Relaxed structures from a DFT study of CH3CHC(C)O adsorbed on Mo(321)

They can include metastable forms and reference structures, such as a clean host or a free molecule. Learned potentials proposed many of the starting structures, and made any amorphous part.

A slab (C4H4Mo66O), relaxed in rev-vdW-DF2 with the first 30 atoms held:
75
Lattice="9.9571 0 0 -1.9914 11.1768 0 0 0 25" pbc="T T F"
Mo 0 0 6
Mo 7.966 1.863 6
Mo 5.974 3.726 6
Mo 3.983 5.588 6
Mo 1.991 7.451 6
Mo 0 9.314 6
Mo 2.987 0.532 6.841
Mo 0.996 2.395 6.841
Mo 8.961 4.258 6.841
Mo 6.97 6.121 6.841
Mo 4.978 7.983 6.841
Mo 2.987 9.846 6.841
Mo 5.974 1.065 7.683
Mo 3.983 2.927 7.683
Mo 1.991 4.79 7.683
Mo 0 6.653 7.683
Mo 7.966 8.516 7.683
Mo 5.974 10.379 7.683
Mo 8.961 1.597 8.525
Mo 6.97 3.46 8.525
Mo 4.978 5.322 8.525
Mo 2.987 7.185 8.525
Mo 0.996 9.048 8.525
Mo -0.996 10.911 8.525
Mo 3.983 0.266 9.366
Mo 1.991 2.129 9.366
Mo 0 3.992 9.366
Mo 7.966 5.854 9.366
Mo 5.974 7.717 9.366
Mo 3.983 9.58 9.366
Mo 6.982 0.795 10.215
Mo 4.98 2.663 10.175
Mo 3.004 4.524 10.219
Mo 1.016 6.39 10.215
Mo -0.978 8.243 10.221
Mo 6.985 10.099 10.215
Mo 0.041 1.317 11.072
Mo 8.003 3.166 11.064
Mo 6.011 5.028 11.081
Mo 4.023 6.899 11.073
Mo 2.031 8.758 11.067
Mo 0.03 10.621 11.066
Mo 4.979 0.007 11.868
Mo 3.005 1.869 11.874
Mo 1.051 3.732 11.882
Mo -0.961 5.55 11.92
Mo 6.998 7.422 11.924
Mo 5.011 9.293 11.922
Mo 8.011 0.493 12.737
Mo 5.939 2.377 12.74
Mo 3.999 4.242 12.771
Mo 2.01 6.126 12.778
Mo 0.011 7.96 12.765
Mo 7.987 9.829 12.782
Mo 1.014 1.098 13.471
Mo 8.9 2.896 13.54
Mo 6.925 4.825 13.526
Mo 4.951 6.678 13.497
Mo 2.946 8.528 13.487
Mo 1.023 10.416 13.464
Mo 1.97 3.431 14.224
Mo -0.045 5.278 14.224
Mo 7.946 7.151 14.231
Mo 3.921 1.639 14.336
Mo 5.936 9.054 14.269
Mo 4.041 10.901 14.307
C 7.201 1.966 14.41
C 6.729 1.289 15.601
O 5.354 1.306 15.815
H 8.492 0.177 16.053
C 7.405 0.166 16.203
H 3.828 10.642 17.514
C 4.922 10.729 17.491
H 5.35 9.727 17.64
H 7.216 0.176 18.352

A slab (C4H4Mo66O), relaxed in rev-vdW-DF2 with the first 30 atoms held:
75
Lattice="9.9571 0 0 -1.9914 11.1768 0 0 0 25" pbc="T T F"
Mo 0 0 6
Mo 7.966 1.863 6
Mo 5.974 3.726 6
Mo 3.983 5.588 6
Mo 1.991 7.451 6
Mo 0 9.314 6
Mo 2.987 0.532 6.841
Mo 0.996 2.395 6.841
Mo 8.961 4.258 6.841
Mo 6.97 6.121 6.841
Mo 4.978 7.983 6.841
Mo 2.987 9.846 6.841
Mo 5.974 1.065 7.683
Mo 3.983 2.927 7.683
Mo 1.991 4.79 7.683
Mo 0 6.653 7.683
Mo 7.966 8.516 7.683
Mo 5.974 10.379 7.683
Mo 8.961 1.597 8.525
Mo 6.97 3.46 8.525
Mo 4.978 5.322 8.525
Mo 2.987 7.185 8.525
Mo 0.996 9.048 8.525
Mo -0.996 10.911 8.525
Mo 3.983 0.266 9.366
Mo 1.991 2.129 9.366
Mo 0 3.992 9.366
Mo 7.966 5.854 9.366
Mo 5.974 7.717 9.366
Mo 3.983 9.58 9.366
Mo 6.989 0.792 10.216
Mo 5.003 2.643 10.212
Mo 3 4.524 10.228
Mo 0.998 6.384 10.184
Mo -0.983 8.247 10.219
Mo 6.989 10.113 10.212
Mo 0.042 1.31 11.078
Mo 8.01 3.169 11.068
Mo 6.01 5.04 11.063
Mo 4.016 6.909 11.078
Mo 2.016 8.754 11.063
Mo 0.04 10.622 11.063
Mo 3.025 1.828 11.911
Mo 1.03 3.725 11.93
Mo -0.983 5.588 11.86
Mo 7.02 7.454 11.88
Mo 5.017 9.284 11.915
Mo 3.021 11.127 11.916
Mo 1.991 6.135 12.737
Mo -0.001 7.976 12.745
Mo 7.989 0.517 12.759
Mo 6.012 2.363 12.784
Mo 4.044 4.181 12.776
Mo 7.975 9.857 12.784
Mo 0.965 1.088 13.492
Mo 8.97 2.973 13.49
Mo 6.988 4.813 13.462
Mo 4.944 6.646 13.514
Mo 0.957 10.379 13.493
Mo 2.9 8.558 13.681
Mo 3.933 1.562 14.235
Mo 7.945 7.142 14.213
Mo 5.947 9.019 14.222
Mo 3.974 10.867 14.226
Mo 2.061 3.503 14.279
Mo -0.091 5.35 14.313
C 3.358 5.465 14.348
C 2.368 6.051 15.185
O 1.425 5.142 15.707
C 2.446 7.442 15.662
H 0.332 7.873 15.978
H 3.414 7.602 16.169
C 1.295 7.937 16.52
H 1.44 8.994 16.789
H 1.195 7.351 17.452

A slab (C4H4Mo66O), relaxed in rev-vdW-DF2 with the first 30 atoms held:
75
Lattice="9.9571 0 0 -1.9914 11.1768 0 0 0 25" pbc="T T F"
Mo 0 0 6
Mo 7.966 1.863 6
Mo 5.974 3.726 6
Mo 3.983 5.588 6
Mo 1.991 7.451 6
Mo 0 9.314 6
Mo 2.987 0.532 6.841
Mo 0.996 2.395 6.841
Mo 8.961 4.258 6.841
Mo 6.97 6.121 6.841
Mo 4.978 7.983 6.841
Mo 2.987 9.846 6.841
Mo 5.974 1.065 7.683
Mo 3.983 2.927 7.683
Mo 1.991 4.79 7.683
Mo 0 6.653 7.683
Mo 7.966 8.516 7.683
Mo 5.974 10.379 7.683
Mo 8.961 1.597 8.525
Mo 6.97 3.46 8.525
Mo 4.978 5.322 8.525
Mo 2.987 7.185 8.525
Mo 0.996 9.048 8.525
Mo -0.996 10.911 8.525
Mo 3.983 0.266 9.366
Mo 1.991 2.129 9.366
Mo 0 3.992 9.366
Mo 7.966 5.854 9.366
Mo 5.974 7.717 9.366
Mo 3.983 9.58 9.366
Mo 6.985 0.783 10.205
Mo 4.998 2.66 10.218
Mo 3.013 4.524 10.213
Mo 1.015 6.383 10.212
Mo -0.974 8.243 10.21
Mo 6.978 10.11 10.218
Mo 0.039 1.305 11.082
Mo 8.008 3.163 11.07
Mo 6.018 5.03 11.063
Mo 4.028 6.894 11.071
Mo 2.034 8.759 11.078
Mo 0.04 10.629 11.078
Mo 3.041 1.854 11.871
Mo 1.04 3.691 11.916
Mo -0.95 5.571 11.9
Mo 6.993 7.424 11.9
Mo 4.989 9.297 11.922
Mo 3.007 11.167 11.861
Mo 6.011 2.387 12.73
Mo 7.996 9.784 12.74
Mo 7.974 0.53 12.762
Mo 4.009 4.257 12.777
Mo 2.028 6.112 12.753
Mo 0.032 7.975 12.769
Mo 6.963 4.792 13.482
Mo 4.96 6.656 13.495
Mo 2.992 8.522 13.48
Mo 0.986 10.395 13.48
Mo 0.943 1.047 13.576
Mo 8.948 2.986 13.56
Mo 3.945 1.591 14.185
Mo 1.983 3.446 14.215
Mo 0.01 5.338 14.227
Mo 7.954 7.14 14.221
Mo 6.064 9.026 14.295
Mo 3.911 11.008 14.335
C 9.07 1.078 14.569
C 8.212 0.295 15.434
O 6.567 10.211 15.811
C 6.983 0.807 15.996
H 6.877 1.892 16.033
H 3.441 10.412 16.303
C 4.155 11.118 16.885
H 5.472 0.53 17.518
H 4.743 10.406 17.482

A slab (C4H4Mo66O), relaxed in rev-vdW-DF2 with the first 30 atoms held:
75
Lattice="9.9571 0 0 -1.9914 11.1768 0 0 0 25" pbc="T T F"
Mo 0 0 6
Mo 7.966 1.863 6
Mo 5.974 3.726 6
Mo 3.983 5.588 6
Mo 1.991 7.451 6
Mo 0 9.314 6
Mo 2.987 0.532 6.841
Mo 0.996 2.395 6.841
Mo 8.961 4.258 6.841
Mo 6.97 6.121 6.841
Mo 4.978 7.983 6.841
Mo 2.987 9.846 6.841
Mo 5.974 1.065 7.683
Mo 3.983 2.927 7.683
Mo 1.991 4.79 7.683
Mo 0 6.653 7.683
Mo 7.966 8.516 7.683
Mo 5.974 10.379 7.683
Mo 8.961 1.597 8.525
Mo 6.97 3.46 8.525
Mo 4.978 5.322 8.525
Mo 2.987 7.185 8.525
Mo 0.996 9.048 8.525
Mo -0.996 10.911 8.525
Mo 3.983 0.266 9.366
Mo 1.991 2.129 9.366
Mo 0 3.992 9.366
Mo 7.966 5.854 9.366
Mo 5.974 7.717 9.366
Mo 3.983 9.58 9.366
Mo 6.989 0.799 10.213
Mo 4.998 2.655 10.215
Mo 3.013 4.507 10.211
Mo 1.008 6.388 10.231
Mo -0.994 8.246 10.177
Mo 6.981 10.111 10.219
Mo 0.041 1.307 11.063
Mo 8.008 3.172 11.077
Mo 6.02 5.033 11.068
Mo 4.018 6.904 11.064
Mo 2.024 8.774 11.082
Mo 0.023 10.613 11.065
Mo 3.022 1.817 11.915
Mo 1.036 3.689 11.908
Mo -0.962 5.586 11.93
Mo 6.983 7.454 11.859
Mo 5.026 9.318 11.884
Mo 3.026 11.149 11.913
Mo -0.002 7.994 12.747
Mo 7.962 9.841 12.749
Mo 7.974 0.544 12.787
Mo 5.999 2.381 12.759
Mo 4.027 4.227 12.783
Mo 2.056 6.036 12.777
Mo 0.954 1.072 13.493
Mo 8.931 2.948 13.493
Mo 6.984 4.839 13.487
Mo 5.002 6.678 13.462
Mo 2.942 8.507 13.522
Mo 0.916 10.419 13.669
Mo 3.976 1.561 14.223
Mo 1.944 3.422 14.236
Mo 5.956 9.01 14.214
Mo 3.959 10.885 14.226
Mo 0.068 5.353 14.28
Mo 7.888 7.227 14.318
C 1.371 7.311 14.345
C 0.335 7.909 15.117
C 0.412 9.309 15.605
O -0.573 6.967 15.702
H -0.598 9.65 15.893
H 2.392 9.139 16.526
C 1.386 9.519 16.771
H 1.48 10.588 17.017
H 1.041 8.993 17.68

A slab (C4H4Mo66O), relaxed in rev-vdW-DF2 with the first 30 atoms held:
75
Lattice="9.9571 0 0 -1.9914 11.1768 0 0 0 25" pbc="T T F"
Mo 0 0 6
Mo 7.966 1.863 6
Mo 5.974 3.726 6
Mo 3.983 5.588 6
Mo 1.991 7.451 6
Mo 0 9.314 6
Mo 2.987 0.532 6.841
Mo 0.996 2.395 6.841
Mo 8.961 4.258 6.841
Mo 6.97 6.121 6.841
Mo 4.978 7.983 6.841
Mo 2.987 9.846 6.841
Mo 5.974 1.065 7.683
Mo 3.983 2.927 7.683
Mo 1.991 4.79 7.683
Mo 0 6.653 7.683
Mo 7.966 8.516 7.683
Mo 5.974 10.379 7.683
Mo 8.961 1.597 8.525
Mo 6.97 3.46 8.525
Mo 4.978 5.322 8.525
Mo 2.987 7.185 8.525
Mo 0.996 9.048 8.525
Mo -0.996 10.911 8.525
Mo 3.983 0.266 9.366
Mo 1.991 2.129 9.366
Mo 0 3.992 9.366
Mo 7.966 5.854 9.366
Mo 5.974 7.717 9.366
Mo 3.983 9.58 9.366
Mo 6.989 0.791 10.22
Mo 4.993 2.649 10.22
Mo 2.999 4.519 10.217
Mo 0.998 6.389 10.174
Mo -0.979 8.251 10.217
Mo 6.991 10.117 10.215
Mo 0.041 1.308 11.067
Mo 7.999 3.169 11.066
Mo 6.013 5.042 11.071
Mo 4.02 6.89 11.065
Mo 2.028 8.753 11.08
Mo 0.04 10.625 11.072
Mo 3.019 1.841 11.925
Mo 1 3.732 11.876
Mo -0.982 5.595 11.869
Mo 7.025 7.46 11.879
Mo 5.014 9.276 11.918
Mo 3.017 11.144 11.921
Mo 1.954 6.106 12.735
Mo 7.981 0.51 12.764
Mo 5.997 2.373 12.775
Mo 4.021 4.217 12.755
Mo 0.015 7.966 12.768
Mo 7.986 9.854 12.779
Mo 0.961 1.085 13.489
Mo 8.991 2.962 13.462
Mo 6.982 4.822 13.462
Mo 4.914 6.628 13.54
Mo 2.941 8.541 13.528
Mo 0.971 10.399 13.497
Mo 7.941 7.161 14.223
Mo 5.929 9.005 14.223
Mo 3.964 10.869 14.23
Mo 3.953 1.576 14.269
Mo 2.089 3.458 14.324
Mo -0.085 5.371 14.325
C 3.208 5.736 14.431
C 2.703 5.085 15.625
H 5.386 4.445 15.791
O 1.322 5.091 15.792
C 3.336 4.005 16.32
C 4.813 3.943 16.586
H 5.187 2.908 16.667
H 2.699 3.557 17.092
H 5.047 4.446 17.541
